Relaxed structures from a DFT study of these cases:
- Ag (Fm-3m)
- pseudomorphic Ag on monolayer WS2

They can include metastable forms and reference structures, such as a clean host or a free molecule. Learned potentials proposed many of the starting structures, and made any amorphous part.

A clean slab (2 S and 1 W atoms), relaxed in r2SCAN+rVV10:
3
Lattice="3.1701 0 0 1.5851 2.7454 0 0 0 25.1" pbc="T T F"
S 1.585 0.915 2
W 0 0 3.562
S 1.585 0.915 5.125

Whole layers (1 Ag, 2 S and 1 W atoms), relaxed in r2SCAN+rVV10:
4
Lattice="3.1701 0 0 1.5851 2.7454 0 0 0 25.1" pbc="T T F"
S 1.585 1.053 1.695
W 3.17 0.138 3.258
S 1.585 1.055 4.829
Ag 3.17 1.414 7.63

Whole layers (1 Ag, 2 S and 1 W atoms), relaxed in r2SCAN+rVV10:
4
Lattice="3.1701 0 0 1.5851 2.7454 0 0 0 25.1" pbc="T T F"
S 1.299 1.08 1.695
W 2.884 0.165 3.258
S 1.301 1.079 4.829
Ag 2.441 2.251 7.63

Whole layers (1 Ag, 2 S and 1 W atoms), relaxed in r2SCAN+rVV10:
4
Lattice="3.1701 0 0 1.5851 2.7454 0 0 0 25.1" pbc="T T F"
S 1.389 1.258 1.761
W 2.974 0.343 3.326
S 1.389 1.258 4.893
Ag 1.382 1.258 7.672

A clean slab (2 S and 1 W atoms), relaxed in PBEsol:
3
Lattice="3.1463 0 0 1.5732 2.7248 0 0 0 24.9115" pbc="T T F"
S 1.573 0.908 1.969
W 0 0 3.536
S 1.573 0.908 5.102

Whole layers (1 Ag, 2 S and 1 W atoms), relaxed in PBEsol:
4
Lattice="3.1463 0 0 1.5732 2.7248 0 0 0 24.9115" pbc="T T F"
S 1.572 0.909 1.895
W 3.145 0 3.465
S 1.572 0.909 5.037
Ag 1.575 0.907 7.733

A clean slab (2 S and 1 W atoms), relaxed in rev-vdW-DF2:
3
Lattice="3.1733 0 0 1.5866 2.7482 0 0 0 25.1254" pbc="T T F"
S 1.587 0.916 1.991
W 0 0 3.566
S 1.587 0.916 5.141

Whole layers (1 Ag, 2 S and 1 W atoms), relaxed in rev-vdW-DF2:
4
Lattice="3.1733 0 0 1.5866 2.7482 0 0 0 25.1254" pbc="T T F"
S 1.588 0.915 1.89
W 1.588 2.747 3.467
S 1.588 0.915 5.047
Ag 1.583 0.918 7.878

Whole layers (2 Ag, 2 S and 1 W atoms), relaxed in r2SCAN+rVV10:
5
Lattice="3.1701 0 0 1.5851 2.7454 0 0 0 25.1" pbc="T T F"
S 0.953 1.198 1.765
W 2.538 0.282 3.33
S 0.953 1.198 4.903
Ag 0.947 1.199 7.533
Ag 2.532 2.114 9.651

Whole layers (2 Ag, 2 S and 1 W atoms), relaxed in r2SCAN+rVV10:
5
Lattice="3.1701 0 0 1.5851 2.7454 0 0 0 25.1" pbc="T T F"
S 1.585 1.057 1.734
W 3.17 0.142 3.297
S 1.585 1.06 4.874
Ag 3.17 1.409 7.573
Ag 1.585 0.49 9.704

Whole layers (2 Ag, 2 S and 1 W atoms), relaxed in r2SCAN+rVV10:
5
Lattice="3.1701 0 0 1.5851 2.7454 0 0 0 25.1" pbc="T T F"
S 0.951 1.382 1.801
W 2.536 0.466 3.366
S 0.951 1.382 4.939
Ag 0.951 1.38 7.569
Ag 2.536 0.465 9.688

Whole layers (2 Ag, 2 S and 1 W atoms), relaxed in PBEsol:
5
Lattice="3.1463 0 0 1.5732 2.7248 0 0 0 24.9115" pbc="T T F"
S 1.413 0.816 1.996
W 4.56 2.632 3.566
S 1.414 0.816 5.142
Ag 1.422 0.818 7.701
Ag 4.569 2.635 9.807

Whole layers (2 Ag, 2 S and 1 W atoms), relaxed in rev-vdW-DF2:
5
Lattice="3.1733 0 0 1.5866 2.7482 0 0 0 25.1254" pbc="T T F"
S 1.431 0.824 1.977
W 4.605 2.656 3.555
S 1.431 0.824 5.14
Ag 1.426 0.823 7.807
Ag 4.599 2.655 9.966

Whole layers (3 Ag, 2 S and 1 W atoms), relaxed in r2SCAN+rVV10:
6
Lattice="3.1701 0 0 1.5851 2.7454 0 0 0 25.1" pbc="T T F"
S 1.428 0.823 2.054
W 4.598 2.653 3.618
S 1.428 0.823 5.187
Ag 1.427 0.823 7.747
Ag 4.597 2.653 9.856
Ag 1.427 0.823 11.968

Whole layers (3 Ag, 2 S and 1 W atoms), relaxed in r2SCAN+rVV10:
6
Lattice="3.1701 0 0 1.5851 2.7454 0 0 0 25.1" pbc="T T F"
S 1.585 1.068 1.814
W 3.17 0.153 3.376
S 1.585 1.073 4.956
Ag 3.17 1.396 7.516
Ag 1.585 0.48 9.627
Ag 3.17 1.395 11.738

Whole layers (3 Ag, 2 S and 1 W atoms), relaxed in r2SCAN+rVV10:
6
Lattice="3.1701 0 0 1.5851 2.7454 0 0 0 25.1" pbc="T T F"
S 2.246 1.153 1.852
W 0.66 0.238 3.416
S 2.245 1.153 4.985
Ag 2.245 1.159 7.547
Ag 0.66 0.245 9.651
Ag 3.83 2.075 11.756

Whole layers (3 Ag, 2 S and 1 W atoms), relaxed in PBEsol:
6
Lattice="3.1463 0 0 1.5732 2.7248 0 0 0 24.9115" pbc="T T F"
S 1.415 0.817 2.038
W 4.561 2.633 3.607
S 1.415 0.817 5.181
Ag 1.418 0.817 7.685
Ag 4.565 2.633 9.784
Ag 2.992 1.725 11.877

Whole layers (3 Ag, 2 S and 1 W atoms), relaxed in rev-vdW-DF2:
6
Lattice="3.1733 0 0 1.5866 2.7482 0 0 0 25.1254" pbc="T T F"
S 1.431 0.824 2.021
W 4.604 2.656 3.599
S 1.431 0.824 5.181
Ag 1.427 0.824 7.764
Ag 4.6 2.655 9.899
Ag 3.014 1.739 12.038
